Relaxed crystal structures

TlInP2 (I-42d), relaxed in r2SCAN:
{"group": "I-42d", "cell": {"a": 5.973, "c": 11.947}, "sites": [["In", "4a", 0, 0, 0], ["Tl", "4b", 0, 0, 0.5], ["P", "8d", 0.2419, 0.25, 0.125]]}

SrHfP2 (R-3m), relaxed in r2SCAN:
{"group": "R-3m", "cell": {"a": 3.906, "c": 20.601}, "sites": [["Sr", "3a", 0, 0, 0], ["Hf", "3b", 0, 0, 0.5], ["P", "6c", 0, 0, 0.236]]}

BaHfP2 (P4/nmm), relaxed in r2SCAN:
{"group": "P4/nmm", "origin": 2, "cell": {"a": 4.885, "c": 9.475}, "sites": [["Ba", "2c", 0.25, 0.25, 0.825], ["Hf", "2c", 0.25, 0.25, 0.4153], ["P", "2b", 0.75, 0.25, 0.5], ["P", "2c", 0.25, 0.25, 0.1628]]}

In5As4P (R3m), relaxed in r2SCAN:
{"group": "R3m", "cell": {"a": 4.29, "c": 52.535}, "sites": [["P", "3a", 0, 0, 0], ["In", "3a", 0, 0, 0.0488], ["As", "3a", 0, 0, 0.2005], ["In", "3a", 0, 0, 0.2508], ["As", "3a", 0, 0, 0.3992], ["In", "3a", 0, 0, 0.4495], ["As", "3a", 0, 0, 0.6012], ["In", "3a", 0, 0, 0.6516], ["As", "3a", 0, 0, 0.7999], ["In", "3a", 0, 0, 0.8502]]}

In4SbAs2P (P-42m), relaxed in r2SCAN:
{"group": "P-42m", "cell": {"a": 6.175, "c": 6.167}, "sites": [["In", "4n", 0.2378, 0.2378, 0.2538], ["P", "1a", 0, 0, 0], ["Sb", "1d", 0.5, 0.5, 0], ["As", "2f", 0.5, 0, 0.5]]}

ScAlP2 (P3m1), relaxed in r2SCAN:
{"group": "P3m1", "cell": {"a": 3.816, "c": 6.412}, "sites": [["Sc", "1a", 0, 0, 0], ["P", "1b", "1/3", "2/3", 0.1985], ["Al", "1b", "1/3", "2/3", 0.5543], ["P", "1c", "2/3", "1/3", 0.7083]]}

In5As4P (I-4), relaxed in r2SCAN:
{"group": "I-4", "cell": {"a": 9.588, "c": 6.066}, "sites": [["P", "2a", 0, 0, 0], ["As", "8g", 0.2017, 0.3998, -0.0001], ["In", "2c", 0, 0.5, 0.25], ["In", "8g", 0.1962, 0.9021, 0.2431]]}

In5As4P (Cm), relaxed in r2SCAN:
{"group": "Cm", "cell": {"a": 14.217, "b": 4.291, "c": 10.505, "beta": 119.48}, "sites": [["P", "2a", 0, 0, 0], ["As", "2a", 0.2006, 0, 0.8006], ["As", "2a", 0.4003, 0, 0.603], ["As", "2a", 0.5976, 0, 0.3952], ["As", "2a", 0.7977, 0, 0.1974], ["In", "2a", 0.0003, 0, 0.756], ["In", "2a", 0.198, 0, 0.5477], ["In", "2a", 0.3979, 0, 0.35], ["In", "2a", 0.595, 0, 0.1418], ["In", "2a", 0.8042, 0, 0.95]]}

In5As4P (P21), relaxed in r2SCAN:
{"group": "P2_1", "cell": {"a": 7.412, "b": 7.032, "c": 11.317, "beta": 109.06}, "sites": [["P", "2a", 0.2674, 0.375, 0.2006], ["As", "2a", 0.667, 0.3748, 0.0002], ["As", "2a", 0.0644, 0.3743, 0.8033], ["As", "2a", 0.4668, 0.3745, 0.5996], ["As", "2a", 0.866, 0.3739, 0.3987], ["In", "2a", 0.2694, 0.0094, 0.2003], ["In", "2a", 0.667, 0.998, 0.9945], ["In", "2a", 0.0587, 0.9976, 0.8004], ["In", "2a", 0.4719, 0.998, 0.6045], ["In", "2a", 0.8681, -0.0023, 0.3984]]}
